Relaxed point defects in SrSn2Se5 (Pbam)

Each is one defect in a periodic cell, named by the atoms that it adds and removes. Nearby atoms may have rearranged, and its site needn't be the most stable one. Unless it was free, the lattice is the bulk crystal's, which may come from another functional.

Sr in place of one Sn atom (Se40Sn15Sr9, charge -1, atomic moments summing to 0.7 μB), loosely relaxed in r2SCAN+rVV10:
64
Lattice="10.0131 0 7.84 -10.0131 0 7.84 0 -11.4195 7.84" pbc="T T T"
Se -0.06 -0.052 2.168
Sn 1.047 -1.722 3.917
Se 3.542 -1.046 3.918
Se -0.058 -0.053 5.669
Se -3.767 -2.314 5.896
Sn 0.039 -5.684 5.978
Se 1.305 -3.322 6.015
Sn 4.891 -0.021 6.099
Sr -6.11 -3.783 7.748
Se -6.868 -0.809 7.725
Sr 1.063 -9.499 7.78
Se 1.807 -6.401 7.846
Sr -1.258 -2.02 7.818
Se -1.737 -5.084 7.897
Sr 3.902 -3.783 7.929
Se 3.147 -0.809 7.953
Se 3.772 -9.093 9.196
Se 1.211 -3.252 9.635
Sn -5.123 -0.021 9.577
Se -1.152 -8.109 9.723
Se -8.707 -3.32 9.66
Se -3.847 -2.373 9.691
Sn 0.076 -5.695 9.79
Se 6.245 -2.314 9.781
Se 5.239 -5.675 9.87
Se -4.987 -5.709 10
Se -0.163 -0.037 10.02
Se -3.698 -10.057 11.759
Sn -1.126 -9.784 11.76
Sr 4.315 -7.738 11.758
Sn -6.076 -7.354 11.758
Se -8.621 -6.903 11.759
Se 1.588 -6.525 11.758
Se -1.406 -4.412 11.759
Se 8.699 -4.421 11.758
Sn 6.122 -4.123 11.76
Sn -3.937 -4.025 11.76
Sn 1.006 -1.69 11.759
Se 3.532 -1.083 11.759
Se -4.987 -5.712 13.517
Se -0.163 -0.038 13.497
Se 5.236 -5.675 13.648
Sn 0.079 -5.694 13.728
Sn -5.032 -11.413 13.793
Se -1.152 -8.109 13.795
Se 8.763 -8.072 13.803
Se -3.847 -2.374 13.827
Se -6.244 -8.983 13.918
Se 1.211 -3.251 13.883
Se 3.773 -9.094 14.32
Sr -3.703 -7.677 15.604
Se -1.736 -5.084 15.621
Se -3.199 -10.793 15.662
Se 6.813 -10.793 15.695
Sr 1.064 -9.499 15.737
Se 1.81 -6.402 15.671
Sr -1.258 -2.02 15.699
Sr 6.31 -7.677 15.753
Se 3.77 -8.982 17.438
Sn 0.042 -5.684 17.539
Sn 4.98 -11.414 17.565
Se -1.249 -8.07 17.555
Se -3.777 -10.255 19.598
Sn -1.224 -9.748 19.599

Sn in place of one Se atom (Se39Sn17Sr8, charge -2), relaxed in r2SCAN+rVV10:
64
Lattice="10.0131 0 7.84 -10.0131 0 7.84 0 -11.4195 7.84" pbc="T T T"
Se 0.145 -0.052 2.23
Sn 1.008 -2.018 4.024
Se 3.539 -1.101 3.965
Se -0.139 -0.199 5.829
Sn -5.11 -0.008 5.941
Se -3.865 -2.406 5.971
Sn -0.495 -5.89 6.068
Se 1.416 -3.312 6.439
Sr 1.11 -9.507 7.82
Se -2.473 -5.051 7.815
Sr -6.057 -3.874 7.835
Sr 4.313 -3.418 7.811
Se -6.898 -0.718 7.831
Se 3.297 -0.565 7.808
Sr -1.342 -2.121 7.865
Sn 1.726 -5.561 8.185
Se 1.463 -3.112 9.315
Se -8.714 -3.342 9.457
Se 3.723 -8.922 9.588
Se -1.384 -8.386 9.642
Sn -0.741 -5.909 9.636
Se -3.9 -2.398 9.707
Sn -5.144 -0.005 9.739
Se 6.464 -2.213 9.824
Se 5.074 -5.622 9.888
Se -0.135 -0.166 9.897
Se -4.83 -5.872 10.098
Se 1.606 -6.193 11.514
Sn 3.859 -7.356 11.689
Se -1.338 -4.439 11.73
Sn 6.155 -4.03 11.724
Sn 1.035 -1.927 11.732
Se 3.57 -1.087 11.728
Se -3.647 -10.114 11.847
Sn -1.066 -10.002 11.843
Sn -6.137 -7.361 11.797
Se 8.697 -4.514 11.771
Sn -3.905 -4.004 11.802
Se -8.48 -6.404 11.904
Se 5.153 -5.858 13.399
Se 0.099 -0.052 13.475
Se -4.975 -5.627 13.603
Sn 5.006 -11.339 13.72
Se 3.622 -9.043 13.727
Se -0.991 -8.105 13.69
Se -3.536 -2.198 13.686
Se 8.642 -8.368 13.827
Sn 0.278 -5.73 13.8
Se -6.261 -8.924 13.904
Se 1.298 -3.296 14.062
Sr 6.015 -7.84 15.639
Se -1.633 -5.159 15.639
Se -3.325 -10.797 15.683
Se 6.829 -10.796 15.661
Sr 1.13 -9.577 15.676
Sr -3.646 -7.686 15.652
Se 2 -6.58 15.652
Sr -1.107 -1.986 15.697
Sn 0.25 -5.758 17.495
Sn 5.019 -11.346 17.592
Se 3.66 -9.055 17.59
Se -1.055 -8.117 17.578
Se -3.681 -10.098 19.487
Sn -1.096 -9.943 19.53

Sn in place of one Sr atom (Se40Sn17Sr7, charge +2), loosely relaxed in r2SCAN+rVV10:
64
Lattice="10.0131 0 7.84 -10.0131 0 7.84 0 -11.4195 7.84" pbc="T T T"
Se 3.703 -1.346 3.926
Sn 1.265 -2.085 4.144
Se -0.088 -0.301 5.4
Sn -0.141 -5.777 5.963
Se -3.732 -2.405 6.017
Se 1.43 -3.61 6.193
Sn -0.389 -9.044 7.84
Se 1.387 -7.051 7.839
Se -1.881 -5.031 7.84
Sr -6.22 -3.622 7.841
Sr 4.27 -3.609 7.841
Sr -1.116 -2.063 7.84
Se 3.256 -0.693 7.841
Se -6.74 -0.599 7.841
Se 1.431 -3.607 9.488
Se 3.836 -9.035 9.637
Se 0.399 -10.756 9.698
Sn -0.139 -5.776 9.716
Se -8.91 -3.205 9.688
Se -3.731 -2.406 9.664
Se -1.852 -7.883 9.825
Se 6.477 -2.235 9.772
Se 5.129 -5.7 9.956
Se -5.269 -5.589 10.101
Se -0.087 -0.301 10.278
Sn 1.267 -2.082 11.537
Sn -1.062 -9.804 11.622
Sn 3.898 -7.384 11.642
Se 1.304 -6.963 11.68
Se -1.384 -4.52 11.747
Sn 6.062 -3.975 11.748
Se -3.625 -10.196 11.779
Se -8.711 -6.965 11.84
Se 8.629 -4.519 11.772
Sn -3.952 -3.977 11.773
Se 3.704 -1.344 11.755
Sn -6.117 -7.383 11.88
Se 4.745 -5.588 13.421
Se -4.886 -5.7 13.566
Se 3.634 -9.093 13.704
Se 8.16 -7.885 13.695
Se -3.536 -2.237 13.749
Sn 5 -11.402 13.758
Se -1.112 -8.283 13.794
Sn -0.01 -5.77 13.788
Se 1.104 -3.204 13.833
Sn -4.918 -11.414 13.85
Se -6.179 -9.035 13.885
Se -3.056 -10.801 15.68
Se 6.744 -10.627 15.68
Sr 1.209 -9.565 15.68
Sr -3.735 -7.762 15.68
Sr 5.672 -7.596 15.681
Se 1.821 -6.346 15.68
Se -1.764 -5.065 15.679
Sr -1.085 -1.708 15.68
Sn -4.918 -11.416 17.511
Sn 4.999 -11.399 17.603
Se -1.113 -8.282 17.565
Sn -0.011 -5.772 17.57
Se 3.632 -9.091 17.657
Se -3.625 -10.198 19.582
Sn -1.062 -9.803 19.736
Se 0.397 -10.756 21.661
